Relaxed point defects in Er3GeN2 (P63/mmc)

Each is one defect in a periodic cell, named by the atoms that it adds and removes. Nearby atoms may have rearranged, and its site needn't be the most stable one. Unless it was free, the lattice is the bulk crystal's, which may come from another functional.

One N vacancy (Er54Ge18N35), relaxed in r2SCAN:
107
Lattice="-10.3207 0 0 5.1603 -8.938 0 0 0 19.6956" pbc="T T T"
N -3.421 -7.956 1.424
N 3.421 -7.956 1.424
N 0 -7.924 1.427
N -1.738 -4.976 1.426
N 1.738 -4.976 1.426
N -5.16 -4.944 1.424
N -6.899 -1.997 1.427
N -3.422 -1.997 1.427
N 0 -1.966 1.426
Er -5.16 -6.952 2.588
Er 0 -3.972 2.595
Er -5.16 -0.993 2.595
Er -1.721 -6.951 2.707
Er 1.721 -6.951 2.707
Er -6.881 -3.973 2.707
Er -3.44 -3.973 2.707
Er -8.601 -0.993 2.707
Er -1.719 -0.993 2.707
Ge -5.16 -8.685 4.926
Ge -6.661 -6.085 4.926
Ge -3.659 -6.085 4.926
Ge 0 -5.719 4.923
Ge -1.512 -3.099 4.923
Ge 1.512 -3.099 4.923
Ge -5.16 -2.746 4.919
Ge -6.679 -0.116 4.919
Ge -3.642 -0.116 4.919
Er -1.715 -6.956 7.128
Er 1.715 -6.956 7.128
Er -6.88 -3.966 7.128
Er -3.441 -3.966 7.128
Er -8.594 -0.996 7.128
Er -1.726 -0.996 7.128
Er -5.16 -0.993 7.246
Er -5.16 -6.952 7.275
Er 0 -3.972 7.251
N -3.425 -7.954 8.432
N 3.425 -7.954 8.432
N 0 -7.925 8.413
N -1.749 -4.982 8.429
N 1.749 -4.982 8.429
N -5.16 -4.947 8.432
N -6.898 -1.996 8.413
N -3.423 -1.996 8.413
N 0 -1.953 8.429
Er -1.726 -8.935 9.847
Er 1.726 -8.935 9.847
Er 0 -5.961 9.848
Er -3.376 -5.921 9.824
Er 3.376 -5.921 9.824
Er -8.599 -2.978 9.848
Er -5.16 -2.986 9.847
Er -1.722 -2.978 9.848
Er 0 -0.075 9.824
N -1.726 -6.959 11.271
N 1.726 -6.959 11.271
N -6.872 -3.974 11.271
N -3.449 -3.974 11.271
N 0 -3.972 11.259
N -8.597 -0.985 11.271
N -5.16 -0.993 11.26
N -1.723 -0.985 11.271
Er 0 -7.921 12.516
Er -1.746 -4.981 12.521
Er 1.746 -4.981 12.521
Er -6.901 -1.998 12.516
Er -3.42 -1.998 12.516
Er 0 -1.956 12.521
Er -3.319 -8.015 12.602
Er 3.319 -8.015 12.602
Er -5.16 -4.826 12.602
Ge -5.16 -8.586 14.77
Ge -6.576 -6.134 14.77
Ge -3.745 -6.134 14.77
Ge 0 -5.621 14.764
Ge -1.428 -3.148 14.764
Ge 1.428 -3.148 14.764
Ge -5.16 -2.629 14.775
Ge -6.577 -0.175 14.775
Ge -3.744 -0.175 14.775
Er -3.417 -7.958 17.019
Er 3.417 -7.958 17.019
Er 0 -7.918 17.023
Er -1.741 -4.978 17.019
Er 1.741 -4.978 17.019
Er -5.16 -4.939 17.019
Er -6.903 -2 17.023
Er -3.417 -2 17.023
Er 0 -1.962 17.019
N -5.16 -6.952 18.282
N -1.721 -6.951 18.269
N 1.721 -6.951 18.269
N -6.881 -3.973 18.269
N -3.44 -3.973 18.269
N 0 -3.972 18.277
N -8.601 -0.993 18.269
N -5.16 -0.993 18.279
N -1.719 -0.993 18.269
Er -1.724 -8.936 19.693
Er 1.724 -8.936 19.693
Er -3.436 -5.956 19.689
Er 0 -5.963 19.692
Er 3.436 -5.956 19.689
Er -8.597 -2.977 19.692
Er -5.16 -2.984 19.693
Er -1.724 -2.977 19.692
Er 0 -0.005 19.689
